Relaxed structures from a DFT study of Si(nPr)(OMe)3 adsorbed on TiN(111), with a full layer of O in the places of the next N, and H on one O in three

They can include metastable forms and reference structures, such as a clean host or a free molecule. Learned potentials proposed many of the starting structures, and made any amorphous part.

A slab (C6H23N63O45SiTi84), relaxed in r2SCAN+rVV10 with the first 84 atoms held:
222
Lattice="13.6884 0 0 -6.8442 11.8545 0 0 0 34" pbc="T T F"
O 4.563 0 5
O 1.629 0.565 5
O 12.385 1.129 5
O 9.452 1.694 5
O 6.518 2.258 5
O 3.585 2.822 5
O 0.652 3.387 5
O -2.281 3.951 5
O 8.474 4.516 5
O 5.541 5.08 5
O 2.607 5.645 5
O -0.326 6.21 5
O -3.259 6.774 5
O 7.496 7.338 5
O 4.563 7.903 5
O 1.63 8.467 5
O -1.304 9.032 5
O -4.237 9.597 5
O 6.518 10.161 5
O 3.585 10.726 5
O 0.652 11.29 5
Ti 9.126 0 5.95
Ti 6.192 0.565 5.95
Ti 3.259 1.129 5.95
Ti 0.326 1.694 5.95
Ti 11.081 2.258 5.95
Ti 8.148 2.822 5.95
Ti 5.215 3.387 5.95
Ti 2.281 3.951 5.95
Ti -0.652 4.516 5.95
Ti 10.103 5.08 5.95
Ti 7.17 5.645 5.95
Ti 4.237 6.21 5.95
Ti 1.304 6.774 5.95
Ti -1.63 7.338 5.95
Ti -4.563 7.903 5.95
Ti 6.192 8.467 5.95
Ti 3.259 9.032 5.95
Ti 0.326 9.597 5.95
Ti -2.607 10.161 5.95
Ti -5.541 10.726 5.95
Ti 5.215 11.29 5.95
N 0 0 7.17
N 10.755 0.565 7.17
N 7.822 1.129 7.17
N 4.889 1.694 7.17
N 1.956 2.258 7.17
N -0.978 2.822 7.17
N 9.777 3.387 7.17
N 6.844 3.951 7.17
N 3.911 4.516 7.17
N 0.978 5.08 7.17
N -1.956 5.645 7.17
N 8.8 6.21 7.17
N 5.867 6.774 7.17
N 2.933 7.338 7.17
N 0 7.903 7.17
N -2.933 8.467 7.17
N 7.822 9.032 7.17
N 4.889 9.597 7.17
N 1.956 10.161 7.17
N -0.978 10.726 7.17
N -3.911 11.29 7.17
Ti 4.563 0 8.389
Ti 1.629 0.565 8.389
Ti 12.385 1.129 8.389
Ti 9.452 1.694 8.389
Ti 6.518 2.258 8.389
Ti 3.585 2.822 8.389
Ti 0.652 3.387 8.389
Ti -2.281 3.951 8.389
Ti 8.474 4.516 8.389
Ti 5.541 5.08 8.389
Ti 2.607 5.645 8.389
Ti -0.326 6.21 8.389
Ti -3.259 6.774 8.389
Ti 7.496 7.338 8.389
Ti 4.563 7.903 8.389
Ti 1.63 8.467 8.389
Ti -1.304 9.032 8.389
Ti -4.237 9.597 8.389
Ti 6.518 10.161 8.389
Ti 3.585 10.726 8.389
Ti 0.652 11.29 8.389
N 9.125 0.002 9.612
N 6.198 0.565 9.612
N 3.26 1.125 9.614
N 0.326 1.693 9.613
N 11.088 2.256 9.611
N 8.148 2.817 9.611
N 5.213 3.389 9.614
N 2.289 3.951 9.614
N -0.648 4.511 9.609
N 10.101 5.082 9.61
N 7.176 5.645 9.613
N 4.241 6.205 9.614
N 1.304 6.776 9.612
N -1.623 7.341 9.611
N -4.562 7.9 9.612
N 6.192 8.468 9.614
N 3.267 9.032 9.614
N 0.328 9.594 9.611
N -2.61 10.164 9.613
N -5.534 10.726 9.616
N 5.217 11.286 9.614
Ti 10.759 0.563 10.836
Ti 4.893 1.691 10.834
Ti 1.959 2.256 10.838
Ti -0.972 2.82 10.849
Ti 9.78 3.381 10.825
Ti 6.848 3.95 10.835
Ti 0.985 5.079 10.833
Ti -1.95 5.644 10.821
Ti 5.875 6.769 10.84
Ti 2.94 7.336 10.835
Ti 0.006 7.904 10.85
Ti -2.928 8.468 10.832
Ti 7.828 9.03 10.84
Ti 1.962 10.158 10.833
Ti -0.975 10.725 10.834
Ti -6.839 11.853 10.84
Ti 7.824 1.127 10.85
Ti 3.916 4.514 10.853
Ti 8.804 6.209 10.851
Ti 4.896 9.595 10.853
Ti -3.905 11.289 10.853
N -2.271 3.94 12.05
N 1.637 0.559 12.076
N 12.395 1.14 12.071
N 9.443 1.686 12.063
N 6.53 2.246 12.067
N 3.592 2.833 12.071
N 0.645 3.378 12.066
N 8.475 4.524 12.062
N 5.539 5.076 12.074
N 2.622 5.635 12.068
N -0.319 6.221 12.059
N -3.266 6.771 12.058
N 7.512 7.325 12.074
N 4.57 7.913 12.071
N 1.623 8.462 12.066
N -1.291 9.022 12.066
N -4.231 9.604 12.073
N 6.51 10.156 12.071
N 3.599 10.714 12.068
N 0.658 11.3 12.067
N -2.292 11.848 12.069
Ti 6.114 0.534 13.248
Ti 11.017 2.232 13.243
Ti 8.172 2.895 13.241
Ti 5.282 3.333 13.248
Ti -0.634 4.583 13.23
Ti 10.16 5.025 13.224
Ti 1.368 6.721 13.245
Ti -1.701 7.305 13.239
Ti 0.344 9.674 13.248
Ti -2.543 10.101 13.25
Ti 2.346 11.8 13.245
Ti 3.276 1.208 13.253
Ti 0.382 1.649 13.276
Ti 2.204 3.927 13.252
Ti 7.105 5.62 13.272
Ti 4.255 6.286 13.252
Ti -4.546 7.972 13.264
Ti 6.26 8.413 13.251
Ti 3.183 9.004 13.253
Ti -5.616 10.699 13.254
Ti 5.232 11.369 13.253
O 10.757 0.564 14.27
O 4.897 1.69 14.272
O 1.964 2.258 14.274
O 9.783 3.385 14.266
O 6.856 3.942 14.274
O 0.975 5.082 14.268
O -1.959 5.627 14.25
O 5.873 6.77 14.276
O 2.937 7.335 14.273
O -2.918 8.456 14.274
O 7.831 9.031 14.272
O 1.962 10.159 14.271
O -0.971 10.72 14.272
O -6.84 11.851 14.277
O 7.825 1.123 14.383
O -0.988 2.848 14.371
O 3.915 4.512 14.384
O 8.834 6.201 14.375
O 0.006 7.9 14.369
O 4.893 9.593 14.384
O -3.905 11.286 14.384
H 7.8 1.089 15.344
H -1.149 3.069 15.316
H 3.908 4.504 15.346
H 9.073 6.096 15.321
H 0.016 7.908 15.334
H 4.897 9.584 15.346
H -3.907 11.284 15.346
H 8.305 3.897 16.338
H -0.539 5.899 16.386
H -1.867 7.041 16.399
H 10.229 2.136 16.538
O -1.931 3.516 16.817
O 9.685 5.355 16.849
H 11.833 1.466 16.856
C -1.327 6.318 17.023
C 11.137 2.259 17.131
C 8.518 4.579 17.161
H 1.089 7.691 17.195
H -0.232 8.88 17.195
H 7.677 5.262 17.281
Si -2.502 4.943 17.41
C 0.274 8.115 17.793
H 8.658 4.018 18.089
H 10.916 2.2 18.198
C -0.704 7.029 18.229
H 0.731 8.624 18.645
H -1.488 7.48 18.846
H -0.191 6.304 18.868
O -2.668 4.629 19.012
H 9.689 6.19 19.419
C 10.33 5.462 19.927
H 9.704 4.839 20.569
H -2.644 6 20.553

A slab (C6H23N63O45SiTi84), relaxed in r2SCAN+rVV10 with the first 84 atoms held:
222
Lattice="13.6884 0 0 -6.8442 11.8545 0 0 0 34" pbc="T T F"
O 4.563 0 5
O 1.629 0.565 5
O 12.385 1.129 5
O 9.452 1.694 5
O 6.518 2.258 5
O 3.585 2.822 5
O 0.652 3.387 5
O -2.281 3.951 5
O 8.474 4.516 5
O 5.541 5.08 5
O 2.607 5.645 5
O -0.326 6.21 5
O -3.259 6.774 5
O 7.496 7.338 5
O 4.563 7.903 5
O 1.63 8.467 5
O -1.304 9.032 5
O -4.237 9.597 5
O 6.518 10.161 5
O 3.585 10.726 5
O 0.652 11.29 5
Ti 9.126 0 5.95
Ti 6.192 0.565 5.95
Ti 3.259 1.129 5.95
Ti 0.326 1.694 5.95
Ti 11.081 2.258 5.95
Ti 8.148 2.822 5.95
Ti 5.215 3.387 5.95
Ti 2.281 3.951 5.95
Ti -0.652 4.516 5.95
Ti 10.103 5.08 5.95
Ti 7.17 5.645 5.95
Ti 4.237 6.21 5.95
Ti 1.304 6.774 5.95
Ti -1.63 7.338 5.95
Ti -4.563 7.903 5.95
Ti 6.192 8.467 5.95
Ti 3.259 9.032 5.95
Ti 0.326 9.597 5.95
Ti -2.607 10.161 5.95
Ti -5.541 10.726 5.95
Ti 5.215 11.29 5.95
N 0 0 7.17
N 10.755 0.565 7.17
N 7.822 1.129 7.17
N 4.889 1.694 7.17
N 1.956 2.258 7.17
N -0.978 2.822 7.17
N 9.777 3.387 7.17
N 6.844 3.951 7.17
N 3.911 4.516 7.17
N 0.978 5.08 7.17
N -1.956 5.645 7.17
N 8.8 6.21 7.17
N 5.867 6.774 7.17
N 2.933 7.338 7.17
N 0 7.903 7.17
N -2.933 8.467 7.17
N 7.822 9.032 7.17
N 4.889 9.597 7.17
N 1.956 10.161 7.17
N -0.978 10.726 7.17
N -3.911 11.29 7.17
Ti 4.563 0 8.389
Ti 1.629 0.565 8.389
Ti 12.385 1.129 8.389
Ti 9.452 1.694 8.389
Ti 6.518 2.258 8.389
Ti 3.585 2.822 8.389
Ti 0.652 3.387 8.389
Ti -2.281 3.951 8.389
Ti 8.474 4.516 8.389
Ti 5.541 5.08 8.389
Ti 2.607 5.645 8.389
Ti -0.326 6.21 8.389
Ti -3.259 6.774 8.389
Ti 7.496 7.338 8.389
Ti 4.563 7.903 8.389
Ti 1.63 8.467 8.389
Ti -1.304 9.032 8.389
Ti -4.237 9.597 8.389
Ti 6.518 10.161 8.389
Ti 3.585 10.726 8.389
Ti 0.652 11.29 8.389
N 9.123 0.001 9.611
N 6.198 0.564 9.612
N 3.262 1.124 9.612
N 0.326 1.696 9.611
N 11.088 2.26 9.61
N 8.149 2.819 9.611
N 5.213 3.389 9.613
N 2.288 3.952 9.614
N -0.649 4.514 9.612
N 10.102 5.083 9.614
N 7.176 5.647 9.615
N 4.239 6.206 9.614
N 1.303 6.775 9.616
N -1.622 7.337 9.614
N -4.561 7.898 9.613
N 6.192 8.468 9.613
N 3.266 9.031 9.613
N 0.328 9.59 9.612
N -2.608 10.161 9.612
N -5.532 10.724 9.611
N 5.217 11.285 9.61
Ti 10.758 0.564 10.822
Ti 7.825 1.127 10.849
Ti 4.895 1.691 10.833
Ti 1.961 2.256 10.835
Ti -0.971 2.823 10.849
Ti 9.781 3.384 10.834
Ti 6.849 3.952 10.835
Ti 0.983 5.076 10.839
Ti -1.95 5.642 10.84
Ti 5.872 6.774 10.841
Ti 2.938 7.338 10.84
Ti -2.927 8.461 10.834
Ti 7.826 9.029 10.836
Ti 1.959 10.155 10.832
Ti -0.973 10.722 10.834
Ti -3.903 11.287 10.849
Ti -6.835 11.849 10.825
Ti 3.916 4.517 10.853
Ti 8.806 6.208 10.853
Ti 0.005 7.902 10.852
Ti 4.894 9.594 10.852
N 1.644 0.554 12.063
N 12.393 1.138 12.052
N 9.443 1.687 12.059
N 6.531 2.247 12.066
N 3.592 2.833 12.068
N 0.642 3.384 12.069
N -2.266 3.943 12.067
N 8.479 4.527 12.069
N 5.532 5.075 12.07
N 2.621 5.634 12.071
N -0.321 6.211 12.077
N -3.268 6.767 12.071
N 7.504 7.332 12.076
N 4.57 7.917 12.076
N 1.623 8.462 12.072
N -1.289 9.018 12.069
N -4.229 9.605 12.067
N 6.514 10.152 12.063
N 3.595 10.715 12.059
N 0.657 11.299 12.066
N -2.289 11.848 12.065
Ti 6.118 0.534 13.249
Ti 3.28 1.205 13.247
Ti 0.384 1.647 13.238
Ti 11.016 2.236 13.236
Ti 8.166 2.896 13.245
Ti 5.281 3.331 13.248
Ti 10.166 5.022 13.249
Ti 1.366 6.718 13.249
Ti -2.54 10.104 13.243
Ti -5.615 10.703 13.243
Ti 5.239 11.36 13.227
Ti 2.347 11.803 13.237
Ti 2.206 3.921 13.253
Ti -0.637 4.579 13.279
Ti 7.095 5.616 13.255
Ti 4.255 6.288 13.255
Ti -1.706 7.307 13.255
Ti -4.545 7.982 13.252
Ti 6.249 8.421 13.27
Ti 3.191 9.005 13.265
Ti 0.349 9.674 13.252
O 10.773 0.559 14.247
O 4.896 1.689 14.27
O 1.963 2.249 14.267
O 9.785 3.373 14.27
O 6.853 3.946 14.272
O 0.987 5.074 14.277
O -1.953 5.64 14.275
O 5.875 6.77 14.276
O 2.937 7.335 14.272
O -2.927 8.465 14.271
O 7.833 9.036 14.275
O 1.965 10.166 14.27
O -0.972 10.721 14.269
O -6.836 11.851 14.264
O 7.826 1.122 14.379
O -0.984 2.791 14.374
O 3.917 4.511 14.384
O 8.806 6.204 14.386
O 0.005 7.899 14.384
O 4.88 9.626 14.382
O -3.903 11.286 14.382
H 7.811 1.123 15.343
H -1.046 2.545 15.326
H 3.925 4.512 15.346
H 8.814 6.196 15.348
H 0.009 7.895 15.346
H 4.835 9.886 15.324
H -3.863 11.271 15.343
H 9.881 1.081 16.158
H 7.133 10.348 16.328
H 8.158 3.008 16.504
H 1.014 0.999 16.573
O -0.934 1.669 16.844
H 0.814 2.739 16.801
O 5.199 10.851 16.888
C 0.469 1.761 17.134
C 6.432 10.157 17.142
C 10.025 1.003 17.239
H 6.219 9.088 17.177
Si 11.782 0.511 17.494
H 9.369 0.193 17.583
C 8.241 2.777 17.569
H 10.363 3.103 17.605
H 7.51 2.001 17.814
C 9.656 2.329 17.917
H 7.956 3.679 18.116
H 6.868 10.468 18.096
H 0.642 1.65 18.205
H 9.763 2.235 19.002
O 12.225 0.484 19.076
H 4.793 10.414 19.63
C 4.777 11.445 19.997
H 3.738 11.728 20.195
H 5.334 11.492 20.933

A slab (C6H23N63O45SiTi84), relaxed in r2SCAN+rVV10 with the first 84 atoms held:
222
Lattice="13.6884 0 0 -6.8442 11.8545 0 0 0 34" pbc="T T F"
O 4.563 0 5
O 1.629 0.565 5
O 12.385 1.129 5
O 9.452 1.694 5
O 6.518 2.258 5
O 3.585 2.822 5
O 0.652 3.387 5
O -2.281 3.951 5
O 8.474 4.516 5
O 5.541 5.08 5
O 2.607 5.645 5
O -0.326 6.21 5
O -3.259 6.774 5
O 7.496 7.338 5
O 4.563 7.903 5
O 1.63 8.467 5
O -1.304 9.032 5
O -4.237 9.597 5
O 6.518 10.161 5
O 3.585 10.726 5
O 0.652 11.29 5
Ti 9.126 0 5.95
Ti 6.192 0.565 5.95
Ti 3.259 1.129 5.95
Ti 0.326 1.694 5.95
Ti 11.081 2.258 5.95
Ti 8.148 2.822 5.95
Ti 5.215 3.387 5.95
Ti 2.281 3.951 5.95
Ti -0.652 4.516 5.95
Ti 10.103 5.08 5.95
Ti 7.17 5.645 5.95
Ti 4.237 6.21 5.95
Ti 1.304 6.774 5.95
Ti -1.63 7.338 5.95
Ti -4.563 7.903 5.95
Ti 6.192 8.467 5.95
Ti 3.259 9.032 5.95
Ti 0.326 9.597 5.95
Ti -2.607 10.161 5.95
Ti -5.541 10.726 5.95
Ti 5.215 11.29 5.95
N 0 0 7.17
N 10.755 0.565 7.17
N 7.822 1.129 7.17
N 4.889 1.694 7.17
N 1.956 2.258 7.17
N -0.978 2.822 7.17
N 9.777 3.387 7.17
N 6.844 3.951 7.17
N 3.911 4.516 7.17
N 0.978 5.08 7.17
N -1.956 5.645 7.17
N 8.8 6.21 7.17
N 5.867 6.774 7.17
N 2.933 7.338 7.17
N 0 7.903 7.17
N -2.933 8.467 7.17
N 7.822 9.032 7.17
N 4.889 9.597 7.17
N 1.956 10.161 7.17
N -0.978 10.726 7.17
N -3.911 11.29 7.17
Ti 4.563 0 8.389
Ti 1.629 0.565 8.389
Ti 12.385 1.129 8.389
Ti 9.452 1.694 8.389
Ti 6.518 2.258 8.389
Ti 3.585 2.822 8.389
Ti 0.652 3.387 8.389
Ti -2.281 3.951 8.389
Ti 8.474 4.516 8.389
Ti 5.541 5.08 8.389
Ti 2.607 5.645 8.389
Ti -0.326 6.21 8.389
Ti -3.259 6.774 8.389
Ti 7.496 7.338 8.389
Ti 4.563 7.903 8.389
Ti 1.63 8.467 8.389
Ti -1.304 9.032 8.389
Ti -4.237 9.597 8.389
Ti 6.518 10.161 8.389
Ti 3.585 10.726 8.389
Ti 0.652 11.29 8.389
N 9.125 0.001 9.616
N 6.2 0.563 9.615
N 3.262 1.124 9.613
N 0.325 1.694 9.613
N 11.087 2.257 9.613
N 8.15 2.816 9.613
N 5.214 3.386 9.611
N 2.289 3.95 9.611
N -0.651 4.511 9.609
N 10.1 5.081 9.611
N 7.176 5.644 9.612
N 4.239 6.205 9.611
N 1.303 6.777 9.61
N -1.623 7.34 9.611
N -4.561 7.9 9.612
N 6.191 8.47 9.613
N 3.266 9.034 9.614
N 0.329 9.594 9.613
N -2.608 10.163 9.614
N -5.534 10.727 9.614
N 5.217 11.287 9.614
Ti 0.006 -0.001 10.84
Ti 10.76 0.564 10.84
Ti 4.895 1.688 10.836
Ti 1.962 2.254 10.832
Ti 9.782 3.382 10.835
Ti 6.848 3.947 10.834
Ti 3.918 4.514 10.849
Ti 0.984 5.078 10.822
Ti -1.956 5.644 10.825
Ti 8.802 6.208 10.849
Ti 5.873 6.772 10.832
Ti 2.939 7.337 10.833
Ti 0.005 7.904 10.85
Ti -2.929 8.465 10.837
Ti 7.826 9.032 10.834
Ti 1.961 10.157 10.839
Ti -0.971 10.721 10.841
Ti 7.826 1.127 10.852
Ti -0.973 2.82 10.851
Ti 4.893 9.598 10.853
Ti -3.904 11.288 10.852
N 1.64 0.557 12.072
N 12.392 1.142 12.075
N 9.447 1.688 12.073
N 6.532 2.245 12.069
N 3.593 2.831 12.065
N 0.647 3.379 12.059
N -2.273 3.94 12.061
N 8.479 4.525 12.066
N 5.532 5.074 12.064
N 2.622 5.634 12.059
N -0.321 6.218 12.053
N -3.268 6.768 12.063
N 7.509 7.329 12.066
N 4.569 7.914 12.067
N 1.62 8.465 12.068
N -1.287 9.023 12.072
N -4.231 9.608 12.069
N 6.51 10.156 12.069
N 3.599 10.715 12.072
N 0.657 11.291 12.078
N -2.29 11.847 12.071
Ti 3.274 1.209 13.25
Ti 5.28 3.332 13.247
Ti 2.208 3.926 13.236
Ti -0.64 4.586 13.227
Ti 10.17 5.03 13.241
Ti 7.094 5.615 13.246
Ti 4.256 6.287 13.248
Ti 1.365 6.727 13.232
Ti -1.693 7.313 13.242
Ti -4.545 7.98 13.247
Ti 6.257 8.413 13.248
Ti 6.116 0.535 13.253
Ti 0.384 1.647 13.266
Ti 11.018 2.233 13.267
Ti 8.168 2.899 13.25
Ti 3.185 9.001 13.254
Ti 0.343 9.662 13.28
Ti -2.543 10.104 13.251
Ti -5.615 10.696 13.253
Ti 5.233 11.369 13.255
Ti 2.346 11.799 13.251
O 0.973 5.079 14.248
O 10.76 0.563 14.276
O 4.893 1.692 14.272
O 1.964 2.265 14.275
O 9.782 3.39 14.27
O 6.851 3.949 14.27
O -1.951 5.639 14.264
O 5.873 6.77 14.269
O 2.937 7.327 14.265
O -2.929 8.458 14.269
O 7.829 9.027 14.271
O 1.967 10.156 14.275
O -0.974 10.721 14.278
O -6.834 11.851 14.272
O 7.826 1.125 14.385
O -0.959 2.84 14.374
O 3.917 4.517 14.376
O 8.802 6.206 14.383
O 0.009 7.861 14.384
O 4.894 9.592 14.384
O -3.906 11.289 14.384
H 7.82 1.118 15.347
H -0.892 3.075 15.327
H 3.936 4.51 15.34
H 8.758 6.207 15.344
H 0.024 7.595 15.325
H 4.894 9.589 15.346
H -3.909 11.294 15.346
H 1.873 4.759 16.202
H 3.596 2.746 16.428
H -2.366 6.996 16.357
H 10.7 4.522 16.535
H 10.976 2.803 16.832
O -1.015 3.954 16.848
O -0.39 6.648 16.894
C 11.273 3.809 17.13
C -1.651 7.296 17.124
H -1.496 8.373 17.051
C 1.685 4.718 17.278
H 1.379 2.586 17.449
C 3.494 2.943 17.498
Si -0.092 5.144 17.511
H 2.302 5.504 17.732
C 2.064 3.342 17.843
H 4.205 3.726 17.782
H 3.794 2.028 18.015
H -2.04 7.052 18.116
H 11.084 3.951 18.194
H 1.928 3.342 18.93
O -0.565 5.16 19.083
H -0.017 7.099 19.63
C -0.02 6.076 20.019
H 1.006 5.801 20.283
H -0.631 6.046 20.922

A slab (C6H23N63O45SiTi84), relaxed in r2SCAN+rVV10 with the first 84 atoms held:
222
Lattice="13.6884 0 0 -6.8442 11.8545 0 0 0 34" pbc="T T F"
O 4.563 0 5
O 1.629 0.565 5
O 12.385 1.129 5
O 9.452 1.694 5
O 6.518 2.258 5
O 3.585 2.822 5
O 0.652 3.387 5
O -2.281 3.951 5
O 8.474 4.516 5
O 5.541 5.08 5
O 2.607 5.645 5
O -0.326 6.21 5
O -3.259 6.774 5
O 7.496 7.338 5
O 4.563 7.903 5
O 1.63 8.467 5
O -1.304 9.032 5
O -4.237 9.597 5
O 6.518 10.161 5
O 3.585 10.726 5
O 0.652 11.29 5
Ti 9.126 0 5.95
Ti 6.192 0.565 5.95
Ti 3.259 1.129 5.95
Ti 0.326 1.694 5.95
Ti 11.081 2.258 5.95
Ti 8.148 2.822 5.95
Ti 5.215 3.387 5.95
Ti 2.281 3.951 5.95
Ti -0.652 4.516 5.95
Ti 10.103 5.08 5.95
Ti 7.17 5.645 5.95
Ti 4.237 6.21 5.95
Ti 1.304 6.774 5.95
Ti -1.63 7.338 5.95
Ti -4.563 7.903 5.95
Ti 6.192 8.467 5.95
Ti 3.259 9.032 5.95
Ti 0.326 9.597 5.95
Ti -2.607 10.161 5.95
Ti -5.541 10.726 5.95
Ti 5.215 11.29 5.95
N 0 0 7.17
N 10.755 0.565 7.17
N 7.822 1.129 7.17
N 4.889 1.694 7.17
N 1.956 2.258 7.17
N -0.978 2.822 7.17
N 9.777 3.387 7.17
N 6.844 3.951 7.17
N 3.911 4.516 7.17
N 0.978 5.08 7.17
N -1.956 5.645 7.17
N 8.8 6.21 7.17
N 5.867 6.774 7.17
N 2.933 7.338 7.17
N 0 7.903 7.17
N -2.933 8.467 7.17
N 7.822 9.032 7.17
N 4.889 9.597 7.17
N 1.956 10.161 7.17
N -0.978 10.726 7.17
N -3.911 11.29 7.17
Ti 4.563 0 8.389
Ti 1.629 0.565 8.389
Ti 12.385 1.129 8.389
Ti 9.452 1.694 8.389
Ti 6.518 2.258 8.389
Ti 3.585 2.822 8.389
Ti 0.652 3.387 8.389
Ti -2.281 3.951 8.389
Ti 8.474 4.516 8.389
Ti 5.541 5.08 8.389
Ti 2.607 5.645 8.389
Ti -0.326 6.21 8.389
Ti -3.259 6.774 8.389
Ti 7.496 7.338 8.389
Ti 4.563 7.903 8.389
Ti 1.63 8.467 8.389
Ti -1.304 9.032 8.389
Ti -4.237 9.597 8.389
Ti 6.518 10.161 8.389
Ti 3.585 10.726 8.389
Ti 0.652 11.29 8.389
N 9.125 0.001 9.615
N 6.199 0.563 9.614
N 3.26 1.124 9.613
N 0.325 1.694 9.614
N 11.088 2.257 9.613
N 8.15 2.817 9.612
N 5.214 3.386 9.611
N 2.289 3.95 9.612
N -0.649 4.511 9.61
N 10.101 5.081 9.611
N 7.176 5.644 9.612
N 4.239 6.205 9.611
N 1.303 6.777 9.611
N -1.623 7.341 9.611
N -4.562 7.9 9.611
N 6.191 8.47 9.613
N 3.266 9.033 9.614
N 0.328 9.594 9.613
N -2.609 10.163 9.614
N -5.535 10.727 9.615
N 5.217 11.287 9.614
Ti 0.005 0 10.841
Ti 10.76 0.564 10.839
Ti 4.894 1.688 10.834
Ti 1.959 2.255 10.836
Ti 9.781 3.381 10.83
Ti 6.847 3.947 10.832
Ti 3.918 4.513 10.849
Ti 0.986 5.076 10.827
Ti -1.953 5.644 10.823
Ti 8.803 6.208 10.849
Ti 5.873 6.771 10.832
Ti 2.939 7.336 10.834
Ti -2.93 8.464 10.835
Ti 7.827 9.032 10.835
Ti 1.96 10.156 10.838
Ti -0.972 10.723 10.839
Ti 7.826 1.128 10.852
Ti -0.972 2.821 10.853
Ti 0.006 7.903 10.85
Ti 4.894 9.598 10.853
Ti -3.905 11.289 10.853
N 1.638 0.559 12.076
N 12.392 1.142 12.075
N 9.445 1.688 12.07
N 6.533 2.244 12.068
N 3.592 2.831 12.067
N 0.646 3.379 12.064
N -2.271 3.941 12.059
N 8.479 4.524 12.063
N 5.533 5.074 12.064
N 2.622 5.635 12.062
N -0.32 6.219 12.054
N -3.267 6.769 12.061
N 7.51 7.328 12.066
N 4.57 7.913 12.067
N 1.62 8.464 12.068
N -1.288 9.023 12.069
N -4.232 9.607 12.07
N 6.51 10.156 12.07
N 3.599 10.715 12.07
N 0.657 11.292 12.076
N -2.291 11.848 12.07
Ti 8.17 2.9 13.249
Ti 5.282 3.331 13.243
Ti 2.206 3.93 13.243
Ti -0.631 4.589 13.231
Ti 10.174 5.033 13.234
Ti 7.095 5.615 13.246
Ti 4.257 6.286 13.246
Ti 1.362 6.728 13.237
Ti -1.695 7.313 13.242
Ti 6.258 8.412 13.247
Ti -2.544 10.103 13.249
Ti 2.344 11.798 13.248
Ti 6.116 0.534 13.254
Ti 3.277 1.208 13.252
Ti 0.382 1.647 13.27
Ti 11.014 2.231 13.261
Ti -4.544 7.979 13.25
Ti 3.184 9.002 13.251
Ti 0.341 9.661 13.278
Ti -5.616 10.697 13.255
Ti 5.233 11.369 13.254
O 10.758 0.561 14.271
O 4.896 1.692 14.271
O 1.966 2.262 14.274
O 9.785 3.39 14.267
O 6.853 3.948 14.271
O 0.987 5.079 14.265
O -1.943 5.639 14.265
O 5.875 6.769 14.27
O 2.941 7.33 14.265
O -2.926 8.455 14.27
O 7.829 9.026 14.272
O 1.965 10.155 14.276
O -0.974 10.722 14.274
O -6.836 11.851 14.277
O 7.827 1.126 14.383
O -0.989 2.851 14.381
O 3.92 4.512 14.382
O 8.807 6.2 14.366
O -0.004 7.874 14.372
O 4.895 9.592 14.383
O -3.905 11.286 14.384
H 7.83 1.118 15.345
H -1.035 3.12 15.32
H 3.962 4.496 15.343
H 8.782 6.165 15.329
H -0.054 7.631 15.326
H 4.902 9.594 15.345
H -3.896 11.275 15.346
H 1.286 3.595 16.312
H 10.051 4.497 16.351
H -2.755 6.771 16.46
H 2.036 6.088 16.566
O 0.089 6.768 16.83
H 1.84 7.831 16.763
O -0.653 4.094 16.861
H 8.354 6.417 17.042
H 0.344 2.308 17.083
C 0.568 3.376 17.104
C 1.494 6.86 17.115
C 10.01 5.003 17.32
C -2.64 6.132 17.342
H 7.84 4.756 17.372
Si -0.876 5.608 17.485
C 8.596 5.507 17.606
H 0.989 3.637 18.078
H 10.258 4.231 18.056
H -2.814 6.783 18.21
H 1.668 6.767 18.187
H 8.489 5.787 18.657
O -0.375 5.541 19.05
H -1.06 3.645 19.593
C -0.979 4.665 19.986
H -1.982 5.013 20.257
H -0.364 4.646 20.886
